Relaxed structures from a DFT study of a single Pt adatom at an A step (with a square microfacet) of Pt(111)

They can include metastable forms and reference structures, such as a clean host or a free molecule. Learned potentials proposed many of the starting structures, and made any amorphous part.

A clean slab (Pt80, net moment 15.1 μB), relaxed in r2SCAN+rVV10 with the first 40 atoms held:
80
Lattice="11.1036 0 0 0 11.4453 0 0 0 24.5" pbc="T T F"
Pt 0 1.347 2
Pt 2.776 1.347 2
Pt 5.552 1.347 2
Pt 8.328 1.347 2
Pt 1.388 10.435 2.476
Pt 4.164 10.435 2.476
Pt 6.94 10.435 2.476
Pt 9.716 10.435 2.476
Pt 0 8.079 2.952
Pt 2.776 8.079 2.952
Pt 5.552 8.079 2.952
Pt 8.328 8.079 2.952
Pt 1.388 5.723 3.428
Pt 4.164 5.723 3.428
Pt 6.94 5.723 3.428
Pt 9.716 5.723 3.428
Pt 0 3.366 3.904
Pt 2.776 3.366 3.904
Pt 5.552 3.366 3.904
Pt 8.328 3.366 3.904
Pt 1.388 1.01 4.38
Pt 4.164 1.01 4.38
Pt 6.94 1.01 4.38
Pt 9.716 1.01 4.38
Pt 0 10.099 4.856
Pt 2.776 10.099 4.856
Pt 5.552 10.099 4.856
Pt 8.328 10.099 4.856
Pt 1.388 7.742 5.332
Pt 4.164 7.742 5.332
Pt 6.94 7.742 5.332
Pt 9.716 7.742 5.332
Pt 0 5.386 5.809
Pt 2.776 5.386 5.809
Pt 5.552 5.386 5.809
Pt 8.328 5.386 5.809
Pt 1.388 3.03 6.285
Pt 4.164 3.03 6.285
Pt 6.94 3.03 6.285
Pt 9.716 3.03 6.285
Pt 0 0.652 6.765
Pt 2.776 0.652 6.765
Pt 5.552 0.652 6.765
Pt 8.328 0.652 6.765
Pt 1.388 9.804 7.261
Pt 4.164 9.804 7.261
Pt 6.94 9.804 7.261
Pt 9.716 9.804 7.261
Pt 0 7.457 7.684
Pt 2.776 7.457 7.684
Pt 5.552 7.457 7.684
Pt 8.328 7.457 7.684
Pt 1.388 5.094 8.149
Pt 4.164 5.094 8.149
Pt 6.94 5.094 8.149
Pt 9.716 5.094 8.149
Pt 0 2.684 8.577
Pt 2.776 2.684 8.577
Pt 5.552 2.684 8.577
Pt 8.328 2.684 8.577
Pt 1.388 0.361 9.313
Pt 4.164 0.361 9.313
Pt 6.94 0.361 9.313
Pt 9.716 0.361 9.313
Pt 0 9.505 9.663
Pt 2.776 9.505 9.663
Pt 5.552 9.505 9.663
Pt 8.328 9.505 9.663
Pt 1.388 7.207 10.085
Pt 4.164 7.207 10.085
Pt 6.94 7.207 10.085
Pt 9.716 7.207 10.085
Pt 0 4.933 10.534
Pt 2.776 4.933 10.534
Pt 5.552 4.933 10.534
Pt 8.328 4.933 10.534
Pt 1.388 2.632 10.849
Pt 4.164 2.632 10.849
Pt 6.94 2.632 10.849
Pt 9.716 2.632 10.849

A clean slab (Pt80), relaxed in PBEsol with the first 40 atoms held:
80
Lattice="11.0829 0 0 0 11.424 0 0 0 24.4544" pbc="T T F"
Pt 0 1.344 1.996
Pt 2.771 1.344 1.996
Pt 5.542 1.344 1.996
Pt 8.312 1.344 1.996
Pt 1.385 10.416 2.471
Pt 4.156 10.416 2.471
Pt 6.927 10.416 2.471
Pt 9.698 10.416 2.471
Pt 0 8.064 2.947
Pt 2.771 8.064 2.947
Pt 5.542 8.064 2.947
Pt 8.312 8.064 2.947
Pt 1.385 5.712 3.422
Pt 4.156 5.712 3.422
Pt 6.927 5.712 3.422
Pt 9.698 5.712 3.422
Pt 0 3.36 3.897
Pt 2.771 3.36 3.897
Pt 5.542 3.36 3.897
Pt 8.312 3.36 3.897
Pt 1.385 1.008 4.372
Pt 4.156 1.008 4.372
Pt 6.927 1.008 4.372
Pt 9.698 1.008 4.372
Pt 0 10.08 4.847
Pt 2.771 10.08 4.847
Pt 5.542 10.08 4.847
Pt 8.312 10.08 4.847
Pt 1.385 7.728 5.322
Pt 4.156 7.728 5.322
Pt 6.927 7.728 5.322
Pt 9.698 7.728 5.322
Pt 0 5.376 5.798
Pt 2.771 5.376 5.798
Pt 5.542 5.376 5.798
Pt 8.312 5.376 5.798
Pt 1.385 3.024 6.273
Pt 4.156 3.024 6.273
Pt 6.927 3.024 6.273
Pt 9.698 3.024 6.273
Pt 0 0.652 6.756
Pt 2.771 0.652 6.756
Pt 5.542 0.652 6.756
Pt 8.312 0.652 6.756
Pt 1.385 9.781 7.242
Pt 4.156 9.781 7.242
Pt 6.927 9.781 7.242
Pt 9.698 9.781 7.242
Pt 0 7.436 7.67
Pt 2.771 7.436 7.67
Pt 5.542 7.436 7.67
Pt 8.312 7.436 7.67
Pt 1.385 5.078 8.134
Pt 4.156 5.078 8.134
Pt 6.927 5.078 8.134
Pt 9.698 5.078 8.134
Pt 0 2.677 8.563
Pt 2.771 2.677 8.563
Pt 5.542 2.677 8.563
Pt 8.312 2.677 8.563
Pt 1.385 0.353 9.283
Pt 4.156 0.353 9.283
Pt 6.927 0.353 9.283
Pt 9.698 0.353 9.283
Pt 0 9.475 9.629
Pt 2.771 9.475 9.629
Pt 5.542 9.475 9.629
Pt 8.312 9.475 9.629
Pt 1.385 7.18 10.058
Pt 4.156 7.18 10.058
Pt 6.927 7.18 10.058
Pt 9.698 7.18 10.058
Pt 0 4.906 10.507
Pt 2.771 4.906 10.507
Pt 5.542 4.906 10.507
Pt 8.312 4.906 10.507
Pt 1.385 2.616 10.831
Pt 4.156 2.616 10.831
Pt 6.927 2.616 10.831
Pt 9.698 2.616 10.831

A clean slab (Pt80), relaxed in RPBE with the first 40 atoms held:
80
Lattice="11.2939 0 0 0 11.6415 0 0 0 24.9199" pbc="T T F"
Pt 0 1.37 2.034
Pt 2.824 1.37 2.034
Pt 5.647 1.37 2.034
Pt 8.47 1.37 2.034
Pt 1.412 10.614 2.518
Pt 4.235 10.614 2.518
Pt 7.059 10.614 2.518
Pt 9.882 10.614 2.518
Pt 0 8.217 3.003
Pt 2.824 8.217 3.003
Pt 5.647 8.217 3.003
Pt 8.47 8.217 3.003
Pt 1.412 5.821 3.487
Pt 4.235 5.821 3.487
Pt 7.059 5.821 3.487
Pt 9.882 5.821 3.487
Pt 0 3.424 3.971
Pt 2.824 3.424 3.971
Pt 5.647 3.424 3.971
Pt 8.47 3.424 3.971
Pt 1.412 1.027 4.455
Pt 4.235 1.027 4.455
Pt 7.059 1.027 4.455
Pt 9.882 1.027 4.455
Pt 0 10.272 4.94
Pt 2.824 10.272 4.94
Pt 5.647 10.272 4.94
Pt 8.47 10.272 4.94
Pt 1.412 7.875 5.424
Pt 4.235 7.875 5.424
Pt 7.059 7.875 5.424
Pt 9.882 7.875 5.424
Pt 0 5.478 5.908
Pt 2.824 5.478 5.908
Pt 5.647 5.478 5.908
Pt 8.47 5.478 5.908
Pt 1.412 3.082 6.392
Pt 4.235 3.082 6.392
Pt 7.059 3.082 6.392
Pt 9.882 3.082 6.392
Pt 0 0.663 6.88
Pt 2.824 0.663 6.88
Pt 5.647 0.663 6.88
Pt 8.47 0.663 6.88
Pt 1.412 9.97 7.379
Pt 4.235 9.97 7.379
Pt 7.059 9.97 7.379
Pt 9.882 9.97 7.379
Pt 0 7.581 7.813
Pt 2.824 7.581 7.813
Pt 5.647 7.581 7.813
Pt 8.47 7.581 7.813
Pt 1.412 5.179 8.285
Pt 4.235 5.179 8.285
Pt 7.059 5.179 8.285
Pt 9.882 5.179 8.285
Pt 0 2.726 8.724
Pt 2.824 2.726 8.724
Pt 5.647 2.726 8.724
Pt 8.47 2.726 8.724
Pt 1.412 0.364 9.464
Pt 4.235 0.364 9.464
Pt 7.059 0.364 9.464
Pt 9.882 0.364 9.464
Pt 0 9.665 9.817
Pt 2.824 9.665 9.817
Pt 5.647 9.665 9.817
Pt 8.47 9.665 9.817
Pt 1.412 7.331 10.253
Pt 4.235 7.331 10.253
Pt 7.059 7.331 10.253
Pt 9.882 7.331 10.253
Pt 0 5.021 10.709
Pt 2.824 5.021 10.709
Pt 5.647 5.021 10.709
Pt 8.47 5.021 10.709
Pt 1.412 2.686 11.036
Pt 4.235 2.686 11.036
Pt 7.059 2.686 11.036
Pt 9.882 2.686 11.036
